Relaxed structures: Fm-3m Mg2Si(110) on R-3m RbTbSe2(10-14)

4 cells of Mg2Si(110) on 3 of RbTbSe2(10-14), with [1-10] along [20-2-1]; the film is strained by +3.8% and +0.0% in the plane and −0.8% along its normal. The learned potential PET-MAD placed the film on the substrate, for up to three pairs of terminations. DFT then relaxed up to 6 Å on each side of the interface, with the rest of the substrate held and the rest of the film rigid, and the same atoms of each slab alone.

The interface (80 Mg, 18 Rb, 36 Se, 40 Si and 18 Tb atoms), relaxed in r2SCAN+rVV10:
192
Lattice="0 9.2788 0 -12.6452 0 0 0 0 51.84" pbc="T T F"
Se -12.643 2.417 6.67
Se -8.428 2.417 6.67
Se -4.213 2.417 6.67
Rb -10.532 8.933 6.663
Rb -6.317 8.933 6.663
Rb -2.102 8.933 6.663
Tb -10.539 4.225 7.149
Tb -6.324 4.225 7.149
Tb -2.109 4.225 7.149
Se -8.43 6.226 7.115
Se -4.215 6.226 7.115
Se 0 6.226 7.115
Se -10.538 4.298 9.905
Se -6.323 4.298 9.905
Se -2.108 4.298 9.905
Rb -8.429 1.586 9.978
Rb -4.214 1.586 9.978
Rb 0.001 1.586 9.978
Tb -8.432 6.304 9.995
Tb -4.217 6.304 9.995
Tb -0.002 6.304 9.995
Se -10.539 8.229 10.206
Se -6.324 8.229 10.206
Se -2.109 8.229 10.206
Se -8.43 6.203 12.902
Se -4.215 6.203 12.902
Se 0 6.203 12.902
Rb -10.538 3.535 13.117
Rb -6.323 3.535 13.117
Rb -2.107 3.535 13.117
Tb -10.538 8.174 13.117
Tb -6.323 8.174 13.117
Tb -2.107 8.174 13.117
Se -8.43 0.866 13.332
Se -4.215 0.866 13.332
Se 0 0.866 13.332
Se -10.538 8.118 16.01
Se -6.323 8.118 16.01
Se -2.107 8.118 16.01
Tb -8.43 0.81 16.225
Tb -4.215 0.81 16.225
Tb 0 0.81 16.225
Rb -8.43 5.449 16.225
Rb -4.215 5.449 16.225
Rb 0 5.449 16.225
Se -10.538 2.78 16.44
Se -6.323 2.78 16.44
Se -2.107 2.78 16.44
Se -8.43 0.732 19.113
Se -4.181 0.751 19.086
Se -0.034 0.75 19.086
Tb -10.557 2.681 19.331
Tb -6.304 2.681 19.331
Tb -2.108 2.739 19.318
Rb -10.539 7.352 19.256
Rb -6.321 7.352 19.257
Se -8.43 4.653 19.41
Rb -2.108 7.317 19.454
Se -4.194 4.644 19.646
Se -0.022 4.644 19.646
Se -10.447 2.642 22.209
Se -6.414 2.642 22.21
Tb -8.431 4.679 22.161
Rb -4.207 9.249 22.264
Rb -0.009 9.249 22.264
Se -10.421 6.627 22.441
Se -6.441 6.627 22.442
Rb -8.431 0.019 22.646
Tb -12.527 4.642 22.63
Tb -4.334 4.642 22.631
Se -2.108 2.665 22.753
Se -2.108 6.595 23.049
Mg -10.267 6.903 25.119
Mg -6.593 6.903 25.119
Mg -10.269 2.301 25.173
Mg -6.591 2.301 25.172
Mg -3.656 2.253 25.33
Mg -0.559 2.252 25.33
Mg -3.649 6.953 25.338
Mg -0.566 6.953 25.338
Si -11.669 9.26 25.348
Si -5.191 9.26 25.348
Si -11.759 4.577 25.37
Si -5.1 4.577 25.371
Si -8.43 6.906 27.236
Si -8.43 2.299 27.26
Mg -10.023 4.603 27.409
Mg -6.837 4.603 27.409
Mg -10.017 9.242 27.402
Mg -6.843 9.242 27.403
Si -2.107 2.268 27.522
Si -2.107 6.934 27.531
Mg -3.698 9.251 27.543
Mg -0.517 9.251 27.543
Mg -3.645 4.593 27.57
Mg -0.57 4.593 27.571
Mg -10.006 2.284 29.643
Mg -6.853 2.284 29.643
Mg -10.001 6.919 29.638
Mg -6.858 6.92 29.638
Mg -3.734 2.273 29.712
Mg -0.48 2.273 29.712
Si -11.556 4.603 29.709
Si -5.304 4.603 29.709
Mg -3.729 6.93 29.712
Mg -0.485 6.93 29.712
Si -11.544 9.239 29.721
Si -5.316 9.239 29.721
Si -8.429 2.28 31.908
Si -2.107 2.28 31.908
Mg -10.003 4.601 31.908
Mg -6.858 4.602 31.907
Mg -3.68 4.601 31.908
Mg -0.536 4.602 31.907
Si -8.429 6.92 31.908
Si -2.107 6.92 31.908
Mg -10.003 9.241 31.908
Mg -6.858 9.241 31.907
Mg -3.68 9.241 31.908
Mg -0.536 9.241 31.907
Mg -10.02 2.282 34.124
Mg -6.841 2.281 34.125
Mg -3.697 2.282 34.124
Mg -0.519 2.281 34.125
Si -11.591 4.6 34.125
Si -5.268 4.6 34.125
Mg -10.02 6.922 34.124
Mg -6.841 6.921 34.125
Mg -3.697 6.922 34.124
Mg -0.519 6.921 34.125
Si -11.591 9.24 34.125
Si -5.268 9.24 34.125
Si -8.429 2.28 36.343
Si -2.107 2.28 36.343
Mg -10.003 4.601 36.343
Mg -6.858 4.602 36.342
Mg -3.68 4.601 36.343
Mg -0.536 4.602 36.342
Si -8.429 6.92 36.343
Si -2.107 6.92 36.343
Mg -10.003 9.241 36.343
Mg -6.858 9.241 36.342
Mg -3.68 9.241 36.343
Mg -0.536 9.241 36.342
Mg -10.02 2.282 38.559
Mg -6.841 2.281 38.56
Mg -3.697 2.282 38.559
Mg -0.519 2.281 38.56
Si -11.591 4.6 38.56
Si -5.268 4.6 38.56
Mg -10.02 6.922 38.559
Mg -6.841 6.921 38.56
Mg -3.697 6.922 38.559
Mg -0.519 6.921 38.56
Si -11.591 9.24 38.56
Si -5.268 9.24 38.56
Si -8.429 2.28 40.777
Si -2.107 2.28 40.777
Mg -10.003 4.601 40.778
Mg -6.858 4.602 40.777
Mg -3.68 4.601 40.778
Mg -0.536 4.602 40.777
Si -8.429 6.92 40.777
Si -2.107 6.92 40.777
Mg -10.003 9.241 40.778
Mg -6.858 9.241 40.777
Mg -3.68 9.241 40.778
Mg -0.536 9.241 40.777
Mg -9.995 2.281 43.012
Mg -6.867 2.282 43.014
Mg -3.673 2.281 43.012
Mg -0.544 2.282 43.014
Si -11.591 4.601 43.029
Si -5.269 4.601 43.029
Mg -9.995 6.921 43.012
Mg -6.867 6.921 43.014
Mg -3.673 6.921 43.012
Mg -0.544 6.921 43.014
Si -11.591 9.241 43.029
Si -5.269 9.241 43.029
Mg -9.876 4.599 45.097
Mg -6.994 4.602 45.096
Mg -3.553 4.599 45.097
Mg -0.672 4.602 45.096
Mg -9.876 9.238 45.097
Mg -6.994 9.241 45.096
Mg -3.553 9.238 45.097
Mg -0.672 9.241 45.096
Si -8.434 2.278 45.229
Si -2.112 2.278 45.229
Si -8.434 6.917 45.229
Si -2.112 6.917 45.229

The strained slab of Fm-3m Mg2Si(110) alone (80 Mg and 40 Si atoms), relaxed in r2SCAN+rVV10:
120
Lattice="0 9.2788 0 -12.6452 0 0 0 0 33.6" pbc="T T F"
Si -11.592 4.599 6.816
Si -5.271 4.599 6.817
Si -11.593 9.238 6.817
Si -5.27 9.239 6.816
Mg -10.154 2.283 6.956
Mg -6.71 2.28 6.955
Mg -3.832 2.283 6.955
Mg -0.389 2.28 6.954
Mg -10.153 6.922 6.955
Mg -6.711 6.92 6.953
Mg -3.833 6.923 6.956
Mg -0.389 6.919 6.954
Si -8.429 2.282 9.017
Si -2.107 2.282 9.016
Mg -10.028 4.602 9.036
Mg -6.83 4.602 9.038
Mg -3.705 4.601 9.035
Mg -0.507 4.601 9.037
Si -8.429 6.922 9.016
Si -2.106 6.921 9.016
Mg -10.028 9.241 9.036
Mg -6.83 9.241 9.037
Mg -3.705 9.242 9.036
Mg -0.508 9.241 9.037
Mg -10.032 2.282 11.258
Mg -6.826 2.282 11.258
Mg -3.709 2.282 11.258
Mg -0.504 2.282 11.257
Si -11.589 4.601 11.285
Si -5.266 4.601 11.284
Mg -10.032 6.921 11.258
Mg -6.826 6.921 11.258
Mg -3.709 6.921 11.258
Mg -0.503 6.921 11.257
Si -11.589 9.241 11.285
Si -5.266 9.24 11.285
Si -8.428 2.281 13.463
Si -2.105 2.281 13.463
Mg -10.001 4.602 13.463
Mg -6.857 4.603 13.462
Mg -3.679 4.602 13.463
Mg -0.534 4.603 13.462
Si -8.428 6.921 13.463
Si -2.105 6.921 13.463
Mg -10.001 9.241 13.463
Mg -6.857 9.242 13.462
Mg -3.679 9.241 13.463
Mg -0.534 9.242 13.462
Mg -10.018 2.283 15.68
Mg -6.84 2.282 15.68
Mg -3.695 2.283 15.68
Mg -0.517 2.282 15.68
Si -11.589 4.601 15.68
Si -5.266 4.601 15.68
Mg -10.018 6.922 15.68
Mg -6.84 6.922 15.68
Mg -3.695 6.922 15.68
Mg -0.517 6.922 15.68
Si -11.589 9.24 15.68
Si -5.266 9.24 15.68
Si -8.428 2.281 17.898
Si -2.105 2.281 17.898
Mg -10.001 4.602 17.898
Mg -6.857 4.603 17.897
Mg -3.679 4.602 17.898
Mg -0.534 4.603 17.897
Si -8.428 6.921 17.898
Si -2.105 6.921 17.898
Mg -10.001 9.241 17.898
Mg -6.857 9.242 17.897
Mg -3.679 9.241 17.898
Mg -0.534 9.242 17.897
Mg -10.018 2.283 20.114
Mg -6.84 2.282 20.115
Mg -3.695 2.283 20.114
Mg -0.517 2.282 20.115
Si -11.589 4.601 20.115
Si -5.266 4.601 20.115
Mg -10.018 6.922 20.114
Mg -6.84 6.922 20.115
Mg -3.695 6.922 20.114
Mg -0.517 6.922 20.115
Si -11.589 9.24 20.115
Si -5.266 9.24 20.115
Si -8.428 2.281 22.332
Si -2.105 2.281 22.332
Mg -10.001 4.602 22.333
Mg -6.857 4.603 22.332
Mg -3.679 4.602 22.333
Mg -0.534 4.603 22.332
Si -8.428 6.921 22.332
Si -2.105 6.921 22.332
Mg -10.001 9.241 22.333
Mg -6.857 9.242 22.332
Mg -3.679 9.241 22.333
Mg -0.534 9.242 22.332
Mg -9.994 2.282 24.567
Mg -6.865 2.283 24.569
Mg -3.671 2.282 24.567
Mg -0.543 2.283 24.569
Si -11.59 4.602 24.584
Si -5.267 4.602 24.584
Mg -9.994 6.921 24.567
Mg -6.865 6.922 24.569
Mg -3.671 6.921 24.567
Mg -0.543 6.922 24.569
Si -11.59 9.242 24.584
Si -5.267 9.242 24.584
Mg -9.874 4.599 26.652
Mg -6.993 4.603 26.651
Mg -3.552 4.599 26.652
Mg -0.67 4.603 26.651
Mg -9.874 9.239 26.652
Mg -6.993 9.242 26.651
Mg -3.552 9.239 26.652
Mg -0.67 9.242 26.651
Si -8.433 2.279 26.784
Si -2.11 2.279 26.784
Si -8.433 6.918 26.784
Si -2.11 6.918 26.784
